Relaxed structures from a DFT study of C at the coincidence interface of Ru(0001) with Ta-terminated WC-type TaN(0001)

They can include metastable forms and reference structures, such as a clean host or a free molecule. Learned potentials proposed many of the starting structures, and made any amorphous part.

A periodic cell (CN39Ru96Ta52), relaxed in r2SCAN with the first 42 atoms held:
188
Lattice="10.8172 0 0 -5.4086 9.368 0 -5.4086 3.1227 23.8692" pbc="T T T"
Ru -0.046 1.542 0.071
Ru 8.016 1.461 0.108
Ru 2.66 1.69 0.108
Ru -1.348 3.868 0.1
Ru 1.404 4 0.096
Ru -2.651 6.147 0.096
Ru -0.004 6.244 0.089
Ru 5.537 6.213 0.108
Ru 2.725 6.268 0.1
Ru -4.056 8.632 0.071
Ru -1.39 8.596 0.1
Ru 1.235 8.585 0.096
Ru 4.089 8.559 0.071
Ru 5.303 1.584 0.248
Ru 6.787 3.802 0.248
Ru 4.124 3.978 0.248
N 0.848 2.87 20.222
N -6.237 6.509 20.219
N -3.352 7.193 20.222
N 2.492 8.669 20.222
N -5.413 9.367 20.196
N -2.526 10.082 20.219
N -7.475 11.509 20.219
N 3.747 3.616 20.254
N -4.156 4.309 20.254
N -1.231 5.017 20.259
N 1.672 5.795 20.259
N -0.453 7.92 20.259
N 0.396 10.807 20.254
Ta 5.404 3.121 21.706
Ta -2.441 3.787 21.707
Ta 0.52 4.522 21.709
Ta 3.342 5.363 21.707
Ta -4.619 5.99 21.709
Ta -1.757 6.651 21.709
Ta 1.225 7.559 21.709
Ta -6.657 8.221 21.673
Ta -3.798 8.862 21.673
Ta -0.914 9.583 21.707
Ta -8.734 10.367 21.709
Ta -5.783 11.017 21.673
Ta -2.886 11.743 21.709
Ru -1.382 2.304 2.248
Ru -0.006 4.675 2.221
Ru -1.362 7.03 2.221
Ru 1.356 7.027 2.221
Ru 4.098 7.021 2.247
Ru -5.413 9.367 2.235
Ru -2.727 9.408 2.248
Ru 1.317 2.35 2.259
Ru 6.752 2.297 2.316
Ru 4.017 2.368 2.316
Ru -2.695 4.663 2.268
Ru 2.71 4.703 2.267
Ru 5.447 4.701 2.317
Ru -4.038 7.047 2.26
Ru 2.708 9.336 2.26
Ru -0.027 9.365 2.267
Ru -0.004 6.243 4.328
Ru 8.112 1.538 4.379
Ru -0.013 1.558 4.367
Ru 2.681 1.569 4.378
Ru 5.394 1.559 4.4
Ru -1.357 3.888 4.362
Ru 1.342 3.902 4.36
Ru 4.059 3.912 4.401
Ru 6.763 3.891 4.402
Ru -2.703 6.249 4.36
Ru 2.714 6.25 4.362
Ru 5.422 6.257 4.38
Ru -4.056 8.596 4.367
Ru -1.366 8.593 4.361
Ru 1.351 8.578 4.36
Ru 4.06 8.578 4.368
Ru -1.368 2.33 6.533
Ru 1.332 2.337 6.54
Ru 4.049 2.337 6.54
Ru 6.764 2.339 6.54
Ru -2.715 4.695 6.496
Ru -0.018 4.668 6.488
Ru 2.694 4.67 6.496
Ru 5.405 4.689 6.54
Ru -4.053 7.042 6.54
Ru -1.359 7.046 6.488
Ru 1.369 7.018 6.489
Ru 4.069 7.019 6.534
Ru -5.412 9.367 6.527
Ru -2.709 9.383 6.533
Ru 0.012 9.369 6.496
Ru 2.713 9.352 6.54
Ru -0.002 6.243 8.522
Ru -1.413 3.89 8.61
Ru 1.316 3.891 8.612
Ru 2.742 6.199 8.611
Ru -2.698 6.278 8.612
Ru -1.335 8.642 8.61
Ru 1.375 8.561 8.612
Ru -0.032 1.549 8.655
Ru 8.109 1.53 8.667
Ru 2.677 1.575 8.667
Ru 5.416 1.558 8.655
Ru 4.048 3.893 8.654
Ru 6.754 3.911 8.654
Ru 5.432 6.257 8.666
Ru -4.054 8.616 8.655
Ru 4.078 8.566 8.655
Ru -0.073 4.658 10.637
Ru 1.407 6.976 10.638
Ru -1.341 7.098 10.637
Ru -1.433 2.357 10.813
Ru 1.231 2.391 10.847
Ru 4.091 2.361 10.807
Ru 6.722 2.362 10.808
Ru 2.676 4.581 10.78
Ru 5.404 4.641 10.807
Ru -2.781 4.755 10.779
Ru 4.081 6.948 10.814
Ru -3.956 7.101 10.845
Ru 2.718 9.239 10.847
Ru -5.41 9.367 10.829
Ru -2.653 9.427 10.814
Ru 0.099 9.394 10.782
C -0.003 6.244 11.879
Ta 2.538 2.364 13.081
Ta 5.405 3.122 13.097
Ta -2.455 3.789 13.079
Ta 0.531 4.456 13.094
Ta 3.347 5.349 13.079
Ta -4.636 5.983 13.08
Ta -1.819 6.674 13.094
Ta 1.276 7.601 13.094
Ta -6.646 8.214 13.093
Ta -3.799 8.875 13.093
Ta -0.904 9.595 13.079
Ta 2.086 10.385 13.081
Ta -5.794 11.009 13.094
N 3.749 3.611 14.541
N -4.161 4.311 14.54
N -1.237 5.022 14.529
N 1.671 5.787 14.529
N -0.445 7.923 14.529
N 0.4 10.811 14.541
N -2.064 2.143 14.57
N 0.851 2.854 14.573
N 4.577 6.511 14.57
N -3.367 7.198 14.573
N 2.504 8.68 14.574
N -5.413 9.367 14.586
N -2.526 10.077 14.57
Ta 2.498 2.402 15.964
Ta 5.405 3.121 15.961
Ta -2.493 3.836 15.957
Ta 0.421 4.565 15.956
Ta 3.326 5.292 15.957
Ta -4.582 5.998 15.963
Ta -1.67 6.715 15.956
Ta 1.237 7.451 15.956
Ta -6.663 8.172 15.967
Ta -3.753 8.881 15.967
Ta -0.845 9.604 15.957
Ta 2.072 10.332 15.964
Ta -5.822 11.047 15.967
N 0.836 2.889 17.395
N 3.743 3.609 17.397
N -4.16 4.316 17.397
N -1.245 5.04 17.392
N 1.659 5.771 17.393
N -6.245 6.483 17.395
N -3.329 7.194 17.395
N -0.426 7.921 17.393
N 2.481 8.649 17.395
N -5.413 9.367 17.392
N -2.499 10.088 17.394
N 0.404 10.807 17.397
N -7.494 11.53 17.394
Ta 5.405 3.121 18.836
Ta -2.493 3.835 18.831
Ta 0.421 4.567 18.834
Ta 3.326 5.293 18.831
Ta -4.577 5.997 18.829
Ta -1.669 6.715 18.834
Ta 1.236 7.45 18.834
Ta -6.664 8.169 18.817
Ta -3.749 8.881 18.817
Ta -0.846 9.604 18.831
Ta -8.748 10.328 18.829
Ta -5.824 11.05 18.817
Ta -2.913 11.775 18.829

A periodic cell (CN39Ru96Ta52), relaxed in r2SCAN with the first 42 atoms held:
188
Lattice="10.8172 0 0 -5.4086 9.368 0 -5.4086 3.1227 23.8692" pbc="T T T"
Ru -0.046 1.542 0.071
Ru 8.016 1.461 0.108
Ru 2.66 1.69 0.108
Ru -1.348 3.868 0.1
Ru 1.404 4 0.096
Ru -2.651 6.147 0.096
Ru -0.004 6.244 0.089
Ru 5.537 6.213 0.108
Ru 2.725 6.268 0.1
Ru -4.056 8.632 0.071
Ru -1.39 8.596 0.1
Ru 1.235 8.585 0.096
Ru 4.089 8.559 0.071
Ru 5.303 1.584 0.248
Ru 6.787 3.802 0.248
Ru 4.124 3.978 0.248
N 0.848 2.87 20.222
N -6.237 6.509 20.219
N -3.352 7.193 20.222
N 2.492 8.669 20.222
N -5.413 9.367 20.196
N -2.526 10.082 20.219
N -7.475 11.509 20.219
N 3.747 3.616 20.254
N -4.156 4.309 20.254
N -1.231 5.017 20.259
N 1.672 5.795 20.259
N -0.453 7.92 20.259
N 0.396 10.807 20.254
Ta 5.404 3.121 21.706
Ta -2.441 3.787 21.707
Ta 0.52 4.522 21.709
Ta 3.342 5.363 21.707
Ta -4.619 5.99 21.709
Ta -1.757 6.651 21.709
Ta 1.225 7.559 21.709
Ta -6.657 8.221 21.673
Ta -3.798 8.862 21.673
Ta -0.914 9.583 21.707
Ta -8.734 10.367 21.709
Ta -5.783 11.017 21.673
Ta -2.886 11.743 21.709
Ru -1.393 2.296 2.245
Ru -0.015 4.668 2.216
Ru -1.37 7.02 2.214
Ru 1.343 7.018 2.217
Ru 4.086 7.013 2.245
Ru -5.425 9.357 2.233
Ru -2.738 9.398 2.244
Ru 1.305 2.34 2.254
Ru 6.74 2.289 2.316
Ru 4.006 2.357 2.321
Ru -2.705 4.655 2.265
Ru 2.7 4.692 2.268
Ru 5.436 4.692 2.321
Ru -4.049 7.037 2.255
Ru 2.696 9.327 2.255
Ru -0.037 9.356 2.264
Ru -0.023 6.225 4.332
Ru -0.035 1.539 4.36
Ru 2.662 1.548 4.373
Ru 5.376 1.536 4.399
Ru 8.093 1.521 4.371
Ru -1.377 3.878 4.357
Ru 1.319 3.892 4.355
Ru 4.035 3.899 4.388
Ru 6.747 3.88 4.401
Ru -2.722 6.229 4.354
Ru 2.685 6.232 4.358
Ru 5.404 6.242 4.376
Ru -4.075 8.578 4.361
Ru -1.383 8.573 4.352
Ru 1.326 8.559 4.354
Ru 4.039 8.563 4.362
Ru -1.397 2.303 6.522
Ru 1.301 2.313 6.499
Ru 4.016 2.306 6.524
Ru 6.74 2.315 6.511
Ru -0.05 4.647 6.497
Ru -2.744 4.668 6.52
Ru 2.656 4.654 6.509
Ru 5.38 4.669 6.527
Ru -4.086 7.014 6.531
Ru -1.385 7.015 6.488
Ru 1.331 6.989 6.498
Ru 4.036 6.998 6.505
Ru -5.443 9.343 6.523
Ru -0.019 9.339 6.514
Ru 2.681 9.33 6.527
Ru -2.739 9.354 6.522
Ru -0.067 1.517 8.641
Ru 2.631 1.541 8.648
Ru 5.399 1.518 8.64
Ru 8.071 1.493 8.646
Ru 1.26 3.844 8.623
Ru -1.444 3.855 8.618
Ru 4.01 3.863 8.605
Ru -0.047 6.206 8.557
Ru 2.689 6.193 8.612
Ru -2.743 6.25 8.61
Ru 1.343 8.522 8.611
Ru 4.038 8.543 8.644
Ru -4.093 8.583 8.645
Ru -1.373 8.591 8.595
Ru 6.709 3.875 8.662
Ru 5.388 6.231 8.666
Ru -1.324 7.051 10.627
Ru 4.038 2.167 10.719
Ru 2.533 4.647 10.687
Ru -0.163 4.683 10.674
Ru 1.303 6.857 10.684
Ru -1.485 2.289 10.811
Ru 1.212 2.324 10.812
Ru 6.711 2.329 10.816
Ru -2.813 4.725 10.766
Ru 5.403 4.654 10.781
Ru 4.022 6.945 10.818
Ru -4.028 7.035 10.806
Ru 2.67 9.22 10.81
Ru -5.451 9.347 10.841
Ru 0.039 9.323 10.752
Ru -2.695 9.385 10.805
C 3.886 3.764 11.821
Ta 2.546 2.426 13.106
Ta 5.435 3.152 13.145
Ta -2.399 3.805 13.072
Ta 0.546 4.568 13.081
Ta 3.371 5.362 13.139
Ta -4.584 6.016 13.095
Ta -1.724 6.665 13.068
Ta 1.246 7.597 13.075
Ta -6.631 8.239 13.085
Ta -3.783 8.88 13.086
Ta -0.883 9.616 13.084
Ta 2.115 10.375 13.069
Ta -5.762 11.049 13.087
N -1.202 5.04 14.527
N 1.691 5.819 14.544
N -0.433 7.939 14.523
N -2.043 2.159 14.561
N 0.869 2.885 14.563
N 3.77 3.629 14.608
N -4.13 4.318 14.554
N 4.592 6.53 14.579
N -3.336 7.205 14.553
N 2.514 8.689 14.56
N -5.398 9.385 14.576
N -2.514 10.102 14.558
N 0.421 10.82 14.554
Ta -1.653 6.729 15.949
Ta 2.508 2.418 15.974
Ta 5.424 3.131 15.983
Ta -2.474 3.847 15.957
Ta 0.438 4.581 15.956
Ta 3.343 5.311 15.982
Ta -4.562 6.009 15.965
Ta 1.251 7.466 15.954
Ta -6.648 8.186 15.964
Ta -3.738 8.895 15.961
Ta -0.834 9.618 15.957
Ta 2.086 10.341 15.958
Ta -5.809 11.062 15.962
N 0.844 2.899 17.397
N 3.753 3.617 17.412
N -4.145 4.326 17.403
N -1.234 5.05 17.393
N 1.669 5.783 17.401
N -6.231 6.496 17.4
N -3.317 7.204 17.392
N -0.418 7.932 17.393
N 2.492 8.659 17.393
N -5.402 9.377 17.389
N -2.491 10.097 17.395
N 0.416 10.813 17.402
N -7.483 11.537 17.392
Ta 5.411 3.125 18.842
Ta -2.486 3.84 18.831
Ta 0.425 4.573 18.836
Ta 3.332 5.298 18.838
Ta -4.57 6.003 18.83
Ta -1.663 6.72 18.833
Ta 1.24 7.456 18.834
Ta -6.658 8.174 18.817
Ta -3.744 8.886 18.815
Ta -0.841 9.608 18.831
Ta -8.742 10.331 18.828
Ta -5.819 11.054 18.816
Ta -2.908 11.779 18.833

A periodic cell (CN39Ru96Ta52), relaxed in r2SCAN with the first 42 atoms held:
188
Lattice="10.8172 0 0 -5.4086 9.368 0 -5.4086 3.1227 23.8692" pbc="T T T"
Ru -0.046 1.542 0.071
Ru 8.016 1.461 0.108
Ru 2.66 1.69 0.108
Ru -1.348 3.868 0.1
Ru 1.404 4 0.096
Ru -2.651 6.147 0.096
Ru -0.004 6.244 0.089
Ru 5.537 6.213 0.108
Ru 2.725 6.268 0.1
Ru -4.056 8.632 0.071
Ru -1.39 8.596 0.1
Ru 1.235 8.585 0.096
Ru 4.089 8.559 0.071
Ru 5.303 1.584 0.248
Ru 6.787 3.802 0.248
Ru 4.124 3.978 0.248
N 0.848 2.87 20.222
N -6.237 6.509 20.219
N -3.352 7.193 20.222
N 2.492 8.669 20.222
N -5.413 9.367 20.196
N -2.526 10.082 20.219
N -7.475 11.509 20.219
N 3.747 3.616 20.254
N -4.156 4.309 20.254
N -1.231 5.017 20.259
N 1.672 5.795 20.259
N -0.453 7.92 20.259
N 0.396 10.807 20.254
Ta 5.404 3.121 21.706
Ta -2.441 3.787 21.707
Ta 0.52 4.522 21.709
Ta 3.342 5.363 21.707
Ta -4.619 5.99 21.709
Ta -1.757 6.651 21.709
Ta 1.225 7.559 21.709
Ta -6.657 8.221 21.673
Ta -3.798 8.862 21.673
Ta -0.914 9.583 21.707
Ta -8.734 10.367 21.709
Ta -5.783 11.017 21.673
Ta -2.886 11.743 21.709
Ru -1.369 2.321 2.244
Ru 0.005 4.694 2.218
Ru -1.351 7.044 2.217
Ru 1.366 7.042 2.215
Ru 4.111 7.037 2.242
Ru -5.4 9.383 2.234
Ru -2.717 9.424 2.246
Ru 6.764 2.312 2.314
Ru 1.328 2.367 2.255
Ru 4.03 2.384 2.316
Ru -2.684 4.678 2.264
Ru 2.723 4.719 2.265
Ru 5.459 4.716 2.313
Ru -4.026 7.063 2.256
Ru -0.015 9.381 2.265
Ru 2.722 9.353 2.255
Ru 0.017 6.274 4.332
Ru 1.368 8.611 4.349
Ru 0.008 1.585 4.364
Ru 2.701 1.598 4.374
Ru 5.416 1.59 4.399
Ru 8.135 1.575 4.372
Ru -1.335 3.922 4.358
Ru 1.363 3.936 4.352
Ru 4.08 3.941 4.395
Ru 6.791 3.922 4.398
Ru -2.679 6.275 4.358
Ru 2.732 6.277 4.354
Ru 5.447 6.284 4.373
Ru -4.036 8.624 4.365
Ru -1.345 8.621 4.351
Ru 4.085 8.608 4.361
Ru -1.33 2.381 6.52
Ru 1.361 2.38 6.526
Ru 4.078 2.382 6.535
Ru 6.8 2.386 6.543
Ru -2.674 4.736 6.519
Ru 0.015 4.721 6.486
Ru 2.727 4.709 6.503
Ru 5.45 4.734 6.523
Ru -4.019 7.079 6.532
Ru -1.33 7.094 6.489
Ru 1.393 7.069 6.479
Ru 4.114 7.065 6.51
Ru -5.379 9.41 6.527
Ru -2.677 9.426 6.526
Ru 0.022 9.417 6.494
Ru 2.759 9.41 6.506
Ru 0.01 6.313 8.533
Ru 1.417 8.687 8.53
Ru 1.353 3.936 8.601
Ru 4.11 3.942 8.617
Ru -1.341 3.958 8.618
Ru -2.65 6.339 8.623
Ru 2.791 6.269 8.556
Ru 4.116 8.613 8.644
Ru -1.305 8.685 8.622
Ru 0.009 1.602 8.656
Ru 2.708 1.63 8.655
Ru 5.45 1.615 8.657
Ru 8.16 1.593 8.664
Ru 6.808 3.967 8.665
Ru 5.475 6.299 8.659
Ru -4.015 8.66 8.65
Ru 1.412 7.09 10.489
Ru 2.758 4.625 10.703
Ru -0.01 4.826 10.677
Ru -1.222 7.178 10.706
Ru -1.381 2.439 10.817
Ru 1.287 2.422 10.81
Ru 4.125 2.415 10.803
Ru 6.778 2.414 10.817
Ru 5.44 4.68 10.824
Ru -2.663 4.808 10.772
Ru 4.142 7.003 10.797
Ru -3.922 7.137 10.825
Ru 2.757 9.316 10.818
Ru -5.363 9.402 10.834
Ru 0.173 9.429 10.764
Ru -2.643 9.498 10.818
C 1.508 5.705 11.888
Ta 2.504 2.325 13.081
Ta 5.383 3.082 13.095
Ta -2.5 3.771 13.086
Ta 3.29 5.325 13.127
Ta -4.644 5.983 13.068
Ta -1.791 6.62 13.086
Ta 1.185 7.446 13.097
Ta -6.678 8.188 13.09
Ta -3.808 8.833 13.089
Ta -0.937 9.524 13.055
Ta 2.064 10.343 13.074
Ta -5.81 10.975 13.083
Ta 0.436 4.453 13.179
N 3.725 3.587 14.548
N -4.185 4.289 14.537
N -0.47 7.882 14.54
N 2.456 8.63 14.55
N 0.376 10.775 14.528
N -2.089 2.11 14.559
N 0.833 2.812 14.591
N -1.261 4.983 14.561
N 1.64 5.739 14.606
N 4.559 6.478 14.569
N -3.373 7.167 14.566
N -5.431 9.335 14.578
N -2.536 10.046 14.561
Ta 2.482 2.376 15.964
Ta 5.387 3.098 15.958
Ta -2.515 3.807 15.963
Ta 0.4 4.533 15.994
Ta 3.311 5.266 15.98
Ta -4.595 5.976 15.96
Ta -1.687 6.69 15.962
Ta 1.217 7.425 15.97
Ta -6.684 8.143 15.961
Ta -3.766 8.855 15.963
Ta -0.861 9.58 15.953
Ta 2.05 10.301 15.955
Ta -5.842 11.016 15.966
N 0.824 2.865 17.404
N 3.733 3.589 17.403
N -4.173 4.3 17.397
N -1.263 5.021 17.408
N 1.649 5.755 17.413
N -6.253 6.468 17.398
N -3.341 7.178 17.395
N -0.439 7.906 17.399
N 2.469 8.632 17.395
N -5.425 9.347 17.39
N -2.51 10.07 17.393
N 0.393 10.789 17.394
N -7.508 11.508 17.393
Ta 5.399 3.112 18.835
Ta -2.501 3.825 18.833
Ta 0.414 4.557 18.845
Ta 3.321 5.284 18.838
Ta -4.583 5.989 18.829
Ta -1.675 6.706 18.838
Ta 1.229 7.442 18.84
Ta -6.67 8.16 18.816
Ta -3.755 8.873 18.816
Ta -0.852 9.595 18.83
Ta -8.755 10.318 18.827
Ta -5.831 11.038 18.818
Ta -2.918 11.764 18.831

A periodic cell (CN39Ru96Ta52), relaxed in r2SCAN with the first 42 atoms held:
188
Lattice="10.8172 0 0 -5.4086 9.368 0 -5.4086 3.1227 23.8692" pbc="T T T"
Ru -0.046 1.542 0.071
Ru 8.016 1.461 0.108
Ru 2.66 1.69 0.108
Ru -1.348 3.868 0.1
Ru 1.404 4 0.096
Ru -2.651 6.147 0.096
Ru -0.004 6.244 0.089
Ru 5.537 6.213 0.108
Ru 2.725 6.268 0.1
Ru -4.056 8.632 0.071
Ru -1.39 8.596 0.1
Ru 1.235 8.585 0.096
Ru 4.089 8.559 0.071
Ru 5.303 1.584 0.248
Ru 6.787 3.802 0.248
Ru 4.124 3.978 0.248
N 0.848 2.87 20.222
N -6.237 6.509 20.219
N -3.352 7.193 20.222
N 2.492 8.669 20.222
N -5.413 9.367 20.196
N -2.526 10.082 20.219
N -7.475 11.509 20.219
N 3.747 3.616 20.254
N -4.156 4.309 20.254
N -1.231 5.017 20.259
N 1.672 5.795 20.259
N -0.453 7.92 20.259
N 0.396 10.807 20.254
Ta 5.404 3.121 21.706
Ta -2.441 3.787 21.707
Ta 0.52 4.522 21.709
Ta 3.342 5.363 21.707
Ta -4.619 5.99 21.709
Ta -1.757 6.651 21.709
Ta 1.225 7.559 21.709
Ta -6.657 8.221 21.673
Ta -3.798 8.862 21.673
Ta -0.914 9.583 21.707
Ta -8.734 10.367 21.709
Ta -5.783 11.017 21.673
Ta -2.886 11.743 21.709
Ru -1.356 2.279 2.247
Ru 0.021 4.656 2.219
Ru -1.334 7.006 2.22
Ru 1.381 7.005 2.218
Ru 4.126 6.996 2.248
Ru -5.386 9.34 2.236
Ru -2.699 9.38 2.246
Ru 1.344 2.324 2.256
Ru 4.043 2.345 2.318
Ru 6.778 2.273 2.315
Ru -2.668 4.64 2.269
Ru 2.737 4.68 2.268
Ru 5.473 4.675 2.323
Ru -4.01 7.02 2.259
Ru 0 9.343 2.265
Ru 2.735 9.311 2.258
Ru -1.302 3.848 4.347
Ru 0.055 6.201 4.336
Ru 0.039 1.506 4.363
Ru 2.74 1.517 4.376
Ru 5.442 1.507 4.403
Ru 8.158 1.49 4.374
Ru 1.401 3.861 4.356
Ru 4.113 3.867 4.405
Ru 6.817 3.85 4.404
Ru -2.649 6.205 4.361
Ru 2.762 6.204 4.359
Ru 5.476 6.212 4.384
Ru -4.004 8.549 4.366
Ru -1.311 8.545 4.361
Ru 1.396 8.531 4.359
Ru 4.11 8.533 4.366
Ru -1.296 2.251 6.498
Ru 1.415 2.257 6.495
Ru 4.124 2.272 6.546
Ru 6.829 2.28 6.514
Ru -2.635 4.634 6.504
Ru 0.075 4.611 6.478
Ru 2.79 4.613 6.517
Ru 1.449 6.946 6.507
Ru 4.145 6.949 6.534
Ru -3.967 6.967 6.543
Ru -1.273 6.971 6.485
Ru -5.34 9.289 6.525
Ru -2.628 9.303 6.53
Ru 0.079 9.295 6.529
Ru 2.78 9.279 6.533
Ru 5.495 4.623 6.551
Ru -1.285 3.801 8.539
Ru 0.06 1.449 8.624
Ru 8.168 1.441 8.616
Ru 1.465 3.777 8.569
Ru 2.844 6.124 8.634
Ru -2.583 6.198 8.639
Ru 0.114 6.167 8.557
Ru -1.246 8.518 8.639
Ru 1.472 8.459 8.639
Ru 2.78 1.471 8.654
Ru 5.507 1.472 8.652
Ru 4.178 3.81 8.676
Ru 6.883 3.839 8.675
Ru 5.54 6.17 8.67
Ru -3.961 8.513 8.661
Ru 4.158 8.479 8.655
Ru 0.15 4.576 10.545
Ru -1.301 2.136 10.692
Ru -2.528 4.646 10.748
Ru 1.504 6.768 10.736
Ru -1.094 6.982 10.73
Ru 1.406 2.243 10.76
Ru 4.211 2.214 10.812
Ru 6.813 2.251 10.79
Ru 2.79 4.465 10.777
Ru 4.23 6.87 10.824
Ru -3.848 6.987 10.826
Ru 2.802 9.172 10.838
Ru -5.334 9.264 10.85
Ru -2.542 9.314 10.82
Ru 0.17 9.278 10.783
Ru 5.591 4.561 10.882
C -1.021 3.685 11.876
Ta 2.466 2.442 13.084
Ta 5.272 3.14 13.109
Ta -2.741 3.821 13.145
Ta 0.477 4.717 13.075
Ta 3.282 5.428 13.077
Ta -4.711 6.064 13.093
Ta -1.863 6.732 13.089
Ta 1.157 7.6 13.09
Ta -6.716 8.26 13.088
Ta -3.843 8.914 13.083
Ta -0.949 9.622 13.084
Ta 2.016 10.385 13.067
Ta -5.819 11.076 13.077
N -2.127 2.198 14.546
N 0.794 2.947 14.53
N -1.323 5.093 14.533
N -0.514 7.964 14.543
N 0.337 10.841 14.541
N 3.685 3.673 14.557
N -4.258 4.375 14.596
N 1.623 5.864 14.565
N 4.514 6.558 14.583
N -3.427 7.247 14.575
N 2.442 8.709 14.566
N -5.464 9.424 14.56
N -2.573 10.129 14.557
Ta 2.447 2.449 15.956
Ta 5.352 3.157 15.973
Ta -2.544 3.878 15.97
Ta 0.368 4.613 15.95
Ta 3.28 5.337 15.967
Ta -4.635 6.043 15.975
Ta -1.72 6.755 15.96
Ta 1.193 7.494 15.964
Ta -6.709 8.215 15.963
Ta -3.798 8.927 15.961
Ta -0.893 9.642 15.96
Ta 2.027 10.365 15.957
Ta -5.868 11.095 15.95
N 0.799 2.92 17.386
N 3.708 3.635 17.402
N -4.196 4.343 17.408
N -1.278 5.066 17.394
N 1.625 5.799 17.4
N -6.278 6.514 17.4
N -3.363 7.225 17.398
N -0.46 7.949 17.399
N 2.452 8.678 17.394
N -5.444 9.4 17.386
N -2.534 10.119 17.391
N 0.374 10.831 17.398
N -7.523 11.554 17.39
Ta 5.388 3.134 18.84
Ta -2.51 3.849 18.833
Ta 0.404 4.582 18.833
Ta 3.309 5.308 18.834
Ta -4.594 6.013 18.833
Ta -1.686 6.73 18.836
Ta 1.219 7.465 18.837
Ta -6.68 8.185 18.817
Ta -3.766 8.898 18.815
Ta -0.862 9.618 18.832
Ta -8.764 10.341 18.828
Ta -5.84 11.064 18.812
Ta -2.93 11.79 18.827
